Relaxed structures from a DFT study of these cases:
- the reaction Hf(py)* + pyridine(g) → Hf(py)2* (py = pyridine) at a top Hf atom (originally bonded to 5 F and 1 O) on amorphous HfO2 with 6.7 F per nm²
- the reaction Hf(py)2* + 4 F* → Hf vacancy + HfF4(py)2(g) (py = pyridine) at a top Hf atom (originally bonded to 5 F and 1 O) on amorphous HfO2 with 6.7 F per nm²
- the reaction Hf* + 4 F* → Hf vacancy + HfF4(g) at a top Hf atom (originally bonded to 5 F and 1 O) on amorphous HfO2 with 6.7 F per nm²
- the reaction Hf* + 4 F* + 2 pyridine(g) → Hf vacancy + HfF4(py)2(g) (py = pyridine) at a top Hf atom (originally bonded to 5 F and 1 O) on amorphous HfO2 with 6.7 F per nm²
- a top Hf atom (originally bonded to 5 F and 1 O) carrying 1 py (py = pyridine) on amorphous HfO2 with 6.7 F per nm²
- a top Hf atom (originally bonded to 5 F and 1 O) carrying 2 py (py = pyridine) on amorphous HfO2 with 6.7 F per nm²

They can include metastable forms and reference structures, such as a clean host or a free molecule. Learned potentials proposed many of the starting structures, and made any amorphous part.

A slab (C10F8H16Hf28N2O55), relaxed in r2SCAN+rVV10 with the first 49 atoms held:
119
Lattice="11.0452 0 0 -0.3012 10.8186 0 0 0 32.5" pbc="T T F"
H 3.936 6.808 6
O 4.147 7.473 6.655
H 0.503 1.544 7.021
H 2.618 3.776 7.005
O 1.034 0.885 7.479
O 1.971 3.436 7.627
H 6.892 8.544 7.691
O 1.544 9.102 7.869
O 9.528 8.735 8.066
Hf 3.057 7.979 8.209
H 4.377 10.627 8.22
O 2.018 6.307 8.3
O 4.565 9.685 8.312
O 6.901 8.257 8.61
Hf -0.088 9.996 8.559
O 10.165 4.413 8.75
Hf 2.333 1.742 8.914
O 4.261 1.958 8.916
Hf 1.026 4.792 8.981
H 6.879 6.044 8.958
O 9.872 0.572 9.287
O 6.962 5.309 9.578
O 7.571 2.533 9.751
Hf 8.725 8.243 9.782
O 1.72 0.124 9.932
Hf 5.617 9.168 10.042
O 1.548 3.061 10.13
Hf 8.717 4.309 10.109
O 3.958 7.954 10.117
Hf 5.618 2.347 10.356
O 9.403 6.454 10.389
O 10.53 9.066 10.431
O 5.564 0.263 10.567
Hf 8.797 1.012 10.78
O 7.66 9.826 10.836
O 0.983 5.385 10.872
O 5.046 4.194 10.951
O 6.887 7.56 10.973
O 9.74 2.813 11.216
Hf 6.206 5.764 11.69
O 1.466 8.172 11.661
Hf 0.733 10.249 11.7
Hf -0.152 6.857 11.828
Hf 0.517 3.438 11.92
O 7.726 4.499 11.956
O 4.279 2.079 12.061
O 6.846 1.814 12.203
Hf 3.387 7.977 12.179
O 5.192 9.052 12.168
O 9.954 0.18 12.259
O 0.986 1.5 12.345
O 4.179 6.151 12.364
O 10.291 5.047 12.608
O 2.792 10.209 12.581
Hf 5.137 0.306 12.666
Hf 7.384 8.716 12.735
Hf 4.03 3.962 12.812
O 9.413 8.118 12.798
O 2.044 4.132 13.19
O 6.86 6.842 13.381
O 6.669 10.439 13.534
Hf 7.371 3.16 13.629
O 5.778 4.385 13.645
O 0.427 9.9 13.719
O 0.4 6.858 13.922
Hf 10.735 1.07 13.977
O -0.049 3.151 14.223
O 2.973 8.13 14.238
O 8.816 1.795 14.316
O 4.444 0.17 14.602
O 3.787 2.843 14.586
Hf 10.298 5.121 14.586
O 8.312 4.734 14.749
Hf 10.132 8.613 14.748
Hf 2.231 10.124 14.756
O 7.909 8.664 14.885
O 1.528 1.207 15.018
Hf 1.898 3.282 15.11
Hf 7.861 0.195 15.191
O 6.447 1.864 15.164
Hf 7.504 6.608 15.225
O 9.573 10.52 15.334
O 3.388 5.397 15.403
Hf 1.883 6.876 15.366
O 9.497 6.813 15.619
F 5.492 7.211 15.718
O 0.87 5.021 15.83
O 0.933 8.619 15.864
Hf 4.616 1.659 16.007
F 2.936 10.745 16.629
F 5.12 3.784 16.791
F 2.773 2.702 16.894
F 6.783 5.626 16.911
Hf 4.608 5.712 16.856
F 6.868 10.595 16.954
F 3.015 7.13 17.15
H 4.509 8.924 17.564
F 5.127 1.396 17.895
C 5.106 8.6 18.407
N 5.335 7.284 18.519
H 4.548 3.115 18.755
N 3.592 4.958 18.844
H 2.543 6.714 19.129
H 5.413 10.575 19.133
C 3.864 3.73 19.322
C 5.606 9.525 19.312
C 2.733 5.732 19.535
C 6.087 6.85 19.543
H 6.271 5.781 19.586
C 6.37 9.067 20.372
C 3.282 3.239 20.48
C 6.617 7.703 20.49
C 2.115 5.305 20.695
H 3.53 2.236 20.799
H 6.785 9.763 21.091
C 2.389 4.033 21.178
H 1.427 5.969 21.201
H 7.218 7.303 21.296
H 1.91 3.67 22.079

A slab (C10F8H16Hf28N2O55), relaxed in r2SCAN+rVV10 with the first 49 atoms held:
119
Lattice="11.0452 0 0 -0.3012 10.8186 0 0 0 32.5" pbc="T T F"
H 3.936 6.808 6
O 4.147 7.473 6.655
H 0.503 1.544 7.021
H 2.618 3.776 7.005
O 1.034 0.885 7.479
O 1.971 3.436 7.627
H 6.892 8.544 7.691
O 1.544 9.102 7.869
O 9.528 8.735 8.066
Hf 3.057 7.979 8.209
H 4.377 10.627 8.22
O 2.018 6.307 8.3
O 4.565 9.685 8.312
O 6.901 8.257 8.61
Hf -0.088 9.996 8.559
O 10.165 4.413 8.75
Hf 2.333 1.742 8.914
O 4.261 1.958 8.916
Hf 1.026 4.792 8.981
H 6.879 6.044 8.958
O 9.872 0.572 9.287
O 6.962 5.309 9.578
O 7.571 2.533 9.751
Hf 8.725 8.243 9.782
O 1.72 0.124 9.932
Hf 5.617 9.168 10.042
O 1.548 3.061 10.13
Hf 8.717 4.309 10.109
O 3.958 7.954 10.117
Hf 5.618 2.347 10.356
O 9.403 6.454 10.389
O 10.53 9.066 10.431
O 5.564 0.263 10.567
Hf 8.797 1.012 10.78
O 7.66 9.826 10.836
O 0.983 5.385 10.872
O 5.046 4.194 10.951
O 6.887 7.56 10.973
O 9.74 2.813 11.216
Hf 6.206 5.764 11.69
O 1.466 8.172 11.661
Hf 0.733 10.249 11.7
Hf -0.152 6.857 11.828
Hf 0.517 3.438 11.92
O 7.726 4.499 11.956
O 4.279 2.079 12.061
O 6.846 1.814 12.203
Hf 3.387 7.977 12.179
O 5.192 9.052 12.168
O 9.954 0.175 12.257
O 0.986 1.5 12.345
O 4.178 6.151 12.363
O 10.291 5.049 12.61
O 2.793 10.212 12.582
Hf 5.132 0.307 12.673
Hf 7.382 8.718 12.735
Hf 4.03 3.962 12.817
O 9.414 8.115 12.802
O 2.041 4.133 13.188
O 6.851 6.845 13.383
O 6.668 10.436 13.537
Hf 7.367 3.156 13.631
O 5.781 4.387 13.644
O 0.431 9.898 13.721
O 0.401 6.855 13.924
Hf 10.731 1.065 13.973
O -0.054 3.149 14.219
O 2.982 8.138 14.24
O 8.818 1.793 14.316
O 4.445 0.174 14.609
O 3.78 2.836 14.582
Hf 10.304 5.118 14.587
O 8.316 4.733 14.748
Hf 10.136 8.613 14.748
Hf 2.239 10.129 14.763
O 7.914 8.658 14.888
O 1.515 1.204 15.018
Hf 1.895 3.261 15.099
Hf 7.86 0.203 15.193
O 6.449 1.857 15.162
Hf 7.505 6.606 15.217
O 9.575 10.517 15.333
O 3.426 5.428 15.362
Hf 1.893 6.877 15.353
O 9.498 6.809 15.628
O 0.887 5.014 15.83
F 5.517 7.242 15.764
O 0.942 8.615 15.865
Hf 4.618 1.667 16.035
F 2.92 10.79 16.63
F 5.146 3.789 16.701
Hf 4.61 5.71 16.842
F 2.77 2.71 16.89
F 6.783 5.621 16.918
F 6.943 10.633 16.989
F 2.944 7.023 17.197
F 5.145 1.445 17.906
H 7.199 7.46 18.051
H 1.716 5.516 18.357
N 5.219 7.33 18.621
C 6.42 7.929 18.635
N 3.599 4.736 18.688
C 2.285 4.818 18.954
H 5.382 3.769 19.097
C 6.684 9.092 19.334
H 7.66 9.548 19.253
C 4.339 3.852 19.375
H 3.292 7.39 19.36
C 4.253 7.883 19.374
C 1.675 4.03 19.912
H 0.61 4.12 20.074
C 4.432 9.046 20.099
C 5.664 9.68 20.061
C 3.801 3.035 20.351
C 2.445 3.121 20.623
H 5.823 10.622 20.57
H 3.599 9.459 20.651
H 4.44 2.322 20.852
H 1.99 2.478 21.366

A slab (C10F8H16Hf28N2O55), relaxed in r2SCAN+rVV10 with the first 49 atoms held:
119
Lattice="11.0452 0 0 -0.3012 10.8186 0 0 0 32.5" pbc="T T F"
H 3.936 6.808 6
O 4.147 7.473 6.655
H 0.503 1.544 7.021
H 2.618 3.776 7.005
O 1.034 0.885 7.479
O 1.971 3.436 7.627
H 6.892 8.544 7.691
O 1.544 9.102 7.869
O 9.528 8.735 8.066
Hf 3.057 7.979 8.209
H 4.377 10.627 8.22
O 2.018 6.307 8.3
O 4.565 9.685 8.312
O 6.901 8.257 8.61
Hf -0.088 9.996 8.559
O 10.165 4.413 8.75
Hf 2.333 1.742 8.914
O 4.261 1.958 8.916
Hf 1.026 4.792 8.981
H 6.879 6.044 8.958
O 9.872 0.572 9.287
O 6.962 5.309 9.578
O 7.571 2.533 9.751
Hf 8.725 8.243 9.782
O 1.72 0.124 9.932
Hf 5.617 9.168 10.042
O 1.548 3.061 10.13
Hf 8.717 4.309 10.109
O 3.958 7.954 10.117
Hf 5.618 2.347 10.356
O 9.403 6.454 10.389
O 10.53 9.066 10.431
O 5.564 0.263 10.567
Hf 8.797 1.012 10.78
O 7.66 9.826 10.836
O 0.983 5.385 10.872
O 5.046 4.194 10.951
O 6.887 7.56 10.973
O 9.74 2.813 11.216
Hf 6.206 5.764 11.69
O 1.466 8.172 11.661
Hf 0.733 10.249 11.7
Hf -0.152 6.857 11.828
Hf 0.517 3.438 11.92
O 7.726 4.499 11.956
O 4.279 2.079 12.061
O 6.846 1.814 12.203
Hf 3.387 7.977 12.179
O 5.192 9.052 12.168
O 9.977 0.176 12.25
O 1.007 1.496 12.354
O 4.171 6.134 12.353
Hf 5.153 0.304 12.641
O 10.271 5.038 12.583
O 2.795 10.197 12.572
Hf 7.377 8.688 12.739
Hf 4.06 3.948 12.833
O 9.412 8.115 12.784
O 2.072 4.05 13.19
O 6.772 6.882 13.452
O 6.704 10.464 13.482
Hf 7.419 3.177 13.609
O 5.795 4.327 13.616
O 0.437 9.924 13.726
O 0.419 6.844 13.87
Hf 10.758 1.071 13.98
O -0.066 3.144 14.174
O 8.833 1.753 14.26
O 2.99 8.127 14.266
O 4.481 0.122 14.566
Hf 10.251 5.113 14.561
Hf 10.133 8.64 14.731
Hf 2.252 10.099 14.74
O 3.828 2.777 14.81
O 7.921 8.729 14.849
O 8.282 4.723 14.867
Hf 7.872 0.169 15.135
O 1.525 1.241 15.096
O 6.544 1.91 15.128
Hf 1.881 3.292 15.09
O 3.284 5.371 15.245
Hf 7.538 6.667 15.346
Hf 1.814 6.854 15.341
O 9.581 10.536 15.375
O 9.559 6.833 15.531
O 0.79 5.004 15.78
O 0.933 8.626 15.84
Hf 4.834 1.486 16.021
F 5.74 5.858 16.024
F 2.953 10.632 16.597
F 6.228 10.679 16.599
Hf 4.075 5.143 16.994
F 2.657 3.519 17.051
F 5.267 3.554 17.08
F 7.45 7.318 17.183
F 2.561 6.627 17.318
H 4.064 8.398 17.454
F 4.805 1.288 17.992
C 4.77 8.108 18.222
N 5.005 6.797 18.379
H 5.148 10.119 18.815
C 5.377 9.077 19.002
H 4.142 2.745 19.106
N 3.387 4.672 19.254
C 5.891 6.416 19.309
H 6.081 5.35 19.388
H 2.541 6.526 19.561
C 3.622 3.447 19.751
C 2.717 5.555 20.007
C 6.274 8.67 19.977
C 6.54 7.316 20.13
H 6.774 9.401 20.601
H 7.252 6.956 20.861
C 3.205 3.076 21.02
C 2.259 5.252 21.277
H 3.419 2.076 21.373
C 2.512 3.99 21.798
H 1.714 5.999 21.84
H 2.167 3.725 22.79
